Relaxed point defects in PoPb2O6 (P-31m)

Each is one defect in a periodic cell, named by the atoms that it adds and removes. Nearby atoms may have rearranged, and its site needn't be the most stable one. Unless it was free, the lattice is the bulk crystal's, which may come from another functional.

Po in place of one O atom (O35Pb12Po7, charge +2), loosely relaxed in r2SCAN:
54
Lattice="0 9.7328 0 8.4289 4.8664 0 -2.8096 4.8664 -9.4447" pbc="T T T"
Po -0.028 9.547 -9.441
Po 2.984 14.798 -9.375
Po 5.394 9.789 -9.335
Po -0.094 13.031 -9.119
O 4.479 17.807 -8.367
O -1.031 8.226 -8.259
O 1.949 9.709 -8.323
O -0.902 11.28 -8.264
O 2.006 16.284 -8.323
O 4.592 11.363 -8.231
O 1.788 13.003 -8.228
O 4.726 14.756 -8.226
Pb -0.092 6.226 -7.269
Pb 2.711 8.116 -7.054
Pb 2.666 11.364 -7.121
Pb 5.575 13.071 -7.1
Pb 5.676 16.435 -7.083
O 6.318 8.627 -6.45
O 3.692 12.952 -6.082
O 0.814 8.006 -6.019
O 0.907 10.955 -6.021
O 1.393 5.078 -5.916
O 3.837 6.64 -5.893
O 3.642 9.789 -5.915
O 6.401 11.558 -5.852
O 6.368 14.736 -5.919
Pb 0.015 13.029 -5.382
Po 5.483 9.955 -4.853
Po -0.058 9.556 -4.84
Po 3.007 14.677 -4.791
O 1.833 9.77 -3.668
O 1.909 6.433 -3.581
O 4.768 8.074 -3.601
O -0.816 4.825 -3.508
O 4.565 11.436 -3.473
O -0.892 11.469 -3.494
O 1.793 12.966 -3.505
O 7.4 12.883 -3.396
O 4.711 4.983 -3.052
Pb 2.839 8.14 -2.845
Pb 0.053 6.459 -2.417
Pb 2.706 11.325 -2.401
Pb 5.72 6.617 -2.314
Pb 5.595 12.951 -2.251
Pb 0.032 3.259 -2.168
O 1.098 8.073 -1.309
O 3.546 9.6 -1.262
O 6.634 11.363 -1.214
O 0.94 1.61 -1.128
O 3.724 3.051 -1.147
O 0.891 4.911 -1.138
O 6.637 4.918 -1.122
O 6.608 8.08 -1.109
O 3.579 6.876 -1.048

Po in place of one O atom (O35Pb12Po7, charge +4), loosely relaxed in r2SCAN:
54
Lattice="0 9.7328 0 8.4289 4.8664 0 -2.8096 4.8664 -9.4447" pbc="T T T"
Po 5.365 9.8 -9.401
Po 2.99 14.849 -9.404
Po -0.063 13.018 -9.159
O -1.026 8.201 -8.33
O -0.847 11.243 -8.312
O 4.578 11.361 -8.279
O 1.854 13.046 -8.35
O 4.754 14.743 -8.279
O 2.035 16.296 -8.276
O 1.919 9.741 -8.218
O 4.614 17.86 -8.197
Pb -0.09 6.2 -7.301
Pb 5.587 13.043 -7.165
Pb 2.638 11.439 -7.132
Pb 5.749 16.368 -7.088
Pb 2.756 8.126 -7.022
O -1.745 3.529 -6.227
O 3.717 12.975 -6.098
O 0.825 8.032 -6.032
O 0.818 11.27 -5.96
O 1.217 4.787 -5.876
O 3.831 6.552 -5.928
O 3.661 9.834 -5.937
O 6.4 11.526 -5.915
O 6.409 14.676 -5.949
Pb 0.012 13.002 -5.051
Po -0.068 9.533 -4.864
Po 5.465 9.996 -4.851
Po 2.995 14.65 -4.81
O 1.877 6.441 -3.682
O 4.733 8.081 -3.664
O 1.85 9.792 -3.724
O -0.776 4.734 -3.528
O -0.995 8.025 -3.507
O 4.582 11.43 -3.544
O -0.85 11.584 -3.548
O 1.704 12.952 -3.515
O 4.761 4.997 -3.239
Pb 2.813 8.134 -2.885
Pb 0.072 6.467 -2.467
Pb 5.682 6.653 -2.378
Pb 2.714 11.302 -2.431
Pb 5.609 12.978 -2.351
Pb 0.047 3.267 -1.968
O 1.115 8.08 -1.37
O 3.739 3.065 -1.267
O 3.56 9.595 -1.294
O 6.682 11.445 -1.263
O 6.587 4.94 -1.182
O 0.961 1.57 -1.114
O 0.936 4.97 -1.146
O 3.589 6.851 -1.113
O 6.562 8.08 -1.112
Po 2.824 4.685 -0.001

Po in place of one O atom (O35Pb12Po7, charge +6), loosely relaxed in r2SCAN:
54
Lattice="0 9.7328 0 8.4289 4.8664 0 -2.8096 4.8664 -9.4447" pbc="T T T"
Po 0.071 9.526 -9.427
Po 5.326 9.82 -9.432
Po 2.94 14.806 -9.425
Po -0.071 13.033 -9.16
O 4.495 11.404 -8.371
O 1.852 13.049 -8.36
O -0.813 11.233 -8.326
O 4.718 14.69 -8.314
O 4.637 17.797 -8.251
O -0.875 8.073 -8.239
O 1.943 9.751 -8.196
O 1.798 16.33 -8.146
Pb 5.594 12.978 -7.259
Pb 2.623 11.459 -7.091
Pb 5.77 16.292 -7.124
Pb 2.859 8.161 -7.047
Pb 0.105 6.536 -6.88
O 6.542 11.223 -6.312
O -1.817 3.457 -6.15
O 3.785 12.937 -6.071
O 1.115 4.853 -5.975
O 6.441 14.575 -6.021
O 3.848 6.529 -5.947
O 3.709 9.825 -5.94
O 0.787 11.302 -5.939
O 0.989 8.17 -5.82
Pb -0.004 13.036 -5.047
Po 5.463 9.876 -4.807
Po 3.04 14.671 -4.8
Po -0.114 9.65 -4.748
O 1.889 6.409 -3.654
O 4.694 8.13 -3.701
O 1.823 9.867 -3.701
O -1 7.937 -3.6
O -0.774 4.733 -3.529
O 4.584 11.384 -3.546
O -0.912 11.598 -3.501
O 1.674 12.974 -3.534
O 4.765 14.75 -3.35
Pb 2.745 8.168 -2.915
Pb 0.076 6.444 -2.399
Pb 2.723 11.342 -2.411
Pb 5.627 12.96 -2.432
Pb 5.606 6.675 -2.341
Pb 0.024 3.266 -1.957
O 1.102 8.09 -1.373
O 3.784 3.114 -1.309
O 3.554 9.575 -1.305
O 6.655 11.425 -1.267
O 6.563 4.944 -1.245
O 6.484 8.214 -1.153
O 0.953 1.591 -1.088
O 0.946 4.924 -1.082
O 3.579 6.848 -1.128

Po in place of one O atom (O35Pb12Po7, charge +3, atomic moments summing to 0.9 μB), loosely relaxed in r2SCAN:
54
Lattice="0 9.7328 0 8.4289 4.8664 0 -2.8096 4.8664 -9.4447" pbc="T T T"
Po 0.029 9.553 -9.44
Po 5.32 9.799 -9.364
Po 2.959 14.83 -9.394
Po -0.07 13.005 -9.18
O -1.023 8.214 -8.321
O -0.752 11.227 -8.319
O 4.542 11.366 -8.266
O 1.841 13.045 -8.344
O 4.698 14.687 -8.29
O 1.896 9.737 -8.178
O 2.026 16.286 -8.246
O 4.535 17.953 -8.212
Pb -0.102 6.197 -7.303
Pb 5.555 13.04 -7.17
Pb 2.603 11.439 -7.105
Pb 2.736 8.123 -6.994
Pb 5.76 16.386 -7.03
O -1.705 3.708 -6.211
O 3.68 12.971 -6.086
O 0.796 8.022 -6.015
O 1.201 4.801 -5.859
O 3.723 6.546 -5.859
O 3.658 9.839 -5.915
O 0.791 11.271 -5.928
O 6.387 11.527 -5.937
O 6.424 14.549 -5.874
Pb -0.009 13.013 -5.022
Po -0.118 9.504 -4.843
Po 5.47 10.013 -4.846
Po 2.969 14.647 -4.787
O 1.848 6.438 -3.658
O 4.749 8.086 -3.674
O 1.86 9.799 -3.712
O -0.774 4.738 -3.467
O -1.012 7.999 -3.489
O 4.566 11.48 -3.549
O -0.876 11.588 -3.531
O 1.67 12.943 -3.481
O 4.743 4.995 -3.206
Pb 2.817 8.134 -2.898
Pb 0.07 6.468 -2.415
Pb 5.668 6.656 -2.366
Pb 2.714 11.298 -2.418
Pb 5.599 12.973 -2.326
Pb 0.039 3.261 -1.915
O 1.107 8.078 -1.359
O 3.551 9.584 -1.312
O 6.574 4.944 -1.188
O 6.68 11.445 -1.232
O 3.759 12.744 -1.226
O 0.977 1.579 -1.096
O 0.945 4.97 -1.111
O 3.596 6.863 -1.143
O 6.544 8.074 -1.092

Po in place of one O atom (O35Pb12Po7, charge +5, atomic moments summing to 0.8 μB), loosely relaxed in r2SCAN:
54
Lattice="0 9.7328 0 8.4289 4.8664 0 -2.8096 4.8664 -9.4447" pbc="T T T"
Po 5.346 9.809 -9.418
Po 2.964 14.826 -9.42
Po -0.067 13.035 -9.157
O 1.851 13.046 -8.356
O -0.968 8.141 -8.305
O -0.833 11.245 -8.319
O 4.547 11.375 -8.309
O 4.734 14.726 -8.3
O 1.93 9.744 -8.206
O 1.939 16.302 -8.232
O 4.616 17.831 -8.224
Pb 5.583 13.025 -7.21
Pb 0.006 6.35 -7.102
Pb 2.633 11.448 -7.115
Pb 5.757 16.343 -7.107
Pb 2.801 8.144 -7.027
O -1.766 3.52 -6.215
O 3.745 12.962 -6.085
O 0.888 8.073 -5.954
O 0.805 11.277 -5.953
O 6.461 11.44 -6.035
O 6.418 14.642 -5.984
O 1.192 4.797 -5.911
O 3.838 6.542 -5.935
O 3.682 9.828 -5.932
Pb 0.004 13.007 -5.049
Po -0.088 9.578 -4.817
Po 5.463 9.935 -4.826
Po 3.016 14.66 -4.803
O 1.877 6.425 -3.667
O 4.715 8.103 -3.679
O 1.839 9.817 -3.721
O 4.588 11.411 -3.553
O -0.773 4.728 -3.527
O -0.997 7.992 -3.535
O -0.875 11.578 -3.54
O 1.692 12.958 -3.523
O 4.756 5.008 -3.279
Pb 2.784 8.144 -2.892
Pb 0.071 6.457 -2.433
Pb 5.653 6.664 -2.365
Pb 2.72 11.315 -2.43
Pb 5.614 12.972 -2.383
Pb 0.042 3.262 -1.964
O 1.107 8.087 -1.365
O 3.754 3.083 -1.289
O 3.559 9.587 -1.303
O 6.666 11.436 -1.262
O 6.57 4.944 -1.205
O 0.956 1.568 -1.113
O 0.942 4.949 -1.118
O 3.582 6.857 -1.116
O 6.536 8.131 -1.129
Po 2.852 4.68 -0.002

Po in place of one Pb atom (O36Pb11Po7, charge +2), loosely relaxed in r2SCAN:
54
Lattice="0 9.7328 0 8.4289 4.8664 0 -2.8096 4.8664 -9.4447" pbc="T T T"
O 1.932 9.758 -8.298
O 1.837 16.22 -8.263
O 4.677 17.795 -8.277
O -1.081 8.066 -8.209
O -0.931 11.357 -8.17
O 4.719 11.473 -8.19
O 1.844 12.961 -8.185
O 4.813 14.503 -8.224
O -0.903 14.591 -8.197
Pb 2.809 8.106 -7.156
Pb 0.019 6.473 -7.083
Pb 2.788 11.338 -7.087
Po 5.618 12.978 -7.087
Pb 5.617 16.243 -7.087
Pb -0.002 12.975 -7.015
O 3.752 6.501 -5.984
O 0.95 8.113 -6.005
O 3.701 9.716 -5.971
O 6.535 11.5 -5.958
O 3.873 12.95 -5.981
O 6.425 14.498 -5.956
O 0.882 4.886 -5.883
O 6.548 8.078 -5.908
O 0.986 11.37 -5.888
Po 2.799 4.927 -4.689
Po 0.071 9.713 -4.683
Po 5.566 9.687 -4.686
O -0.936 4.858 -3.531
O 1.872 6.495 -3.505
O -0.935 8.084 -3.479
O 4.658 8.097 -3.514
O 1.902 9.724 -3.526
O -0.919 11.335 -3.508
O 4.656 11.348 -3.474
O 1.862 12.99 -3.515
O 4.717 14.617 -3.5
Pb -0.003 3.244 -2.385
Pb -0.031 6.467 -2.362
Pb 5.651 6.465 -2.365
Pb 2.807 8.107 -2.362
Pb 2.808 11.391 -2.362
Pb 5.621 12.974 -2.342
O 6.546 8.091 -1.254
O 0.967 1.621 -1.241
O 3.748 3.27 -1.222
O 0.902 4.881 -1.231
O 6.553 4.853 -1.199
O 3.756 6.504 -1.212
O 0.953 8.108 -1.217
O 3.711 9.722 -1.203
O 6.549 11.343 -1.206
Po 2.826 4.93 -0.04
Po 0.047 9.69 -0.04
Po 5.549 9.708 -0.041

Po in place of one Pb atom (O36Pb11Po7, charge +1, atomic moments summing to 0.9 μB), loosely relaxed in r2SCAN:
54
Lattice="0 9.7328 0 8.4289 4.8664 0 -2.8096 4.8664 -9.4447" pbc="T T T"
O 1.915 9.737 -8.274
O 4.663 17.817 -8.257
O -0.983 8.079 -8.234
O -0.942 11.36 -8.196
O 4.679 11.382 -8.216
O 1.85 12.954 -8.212
O -0.893 14.597 -8.224
O 4.746 14.582 -8.239
O 1.861 16.22 -8.241
Pb 0.029 6.467 -7.083
Pb 2.807 8.107 -7.113
Pb 2.781 11.334 -7.088
Pb 0.001 12.974 -7.058
Po 5.619 12.978 -7.086
Pb 5.618 16.255 -7.086
O 3.762 6.506 -5.957
O 0.945 8.104 -5.977
O 3.776 12.96 -5.953
O 0.896 4.865 -5.903
O 6.561 8.099 -5.929
O 3.696 9.723 -5.946
O 0.962 11.371 -5.911
O 6.572 11.399 -5.941
O 6.49 14.573 -5.933
Po 2.799 4.893 -4.702
Po 0.038 9.729 -4.697
Po 5.598 9.707 -4.703
O -0.918 4.862 -3.524
O 1.862 6.497 -3.502
O -0.949 8.091 -3.494
O 4.661 8.091 -3.51
O 1.906 9.73 -3.516
O -0.934 11.349 -3.503
O 4.668 11.356 -3.486
O 1.859 12.972 -3.511
O 4.716 14.606 -3.51
Pb 0 3.243 -2.373
Pb -0.014 6.478 -2.365
Pb 5.632 6.478 -2.365
Pb 2.807 8.106 -2.363
Pb 2.809 11.37 -2.361
Pb 5.619 12.977 -2.353
O 0.957 1.628 -1.229
O 3.752 3.251 -1.224
O 0.899 4.869 -1.22
O 6.534 4.859 -1.203
O 3.763 6.506 -1.217
O 0.948 8.097 -1.225
O 6.559 8.098 -1.243
O 3.712 9.727 -1.211
O 6.561 11.358 -1.215
Po 2.823 4.895 -0.027
Po 0.018 9.706 -0.026
Po 5.584 9.725 -0.027
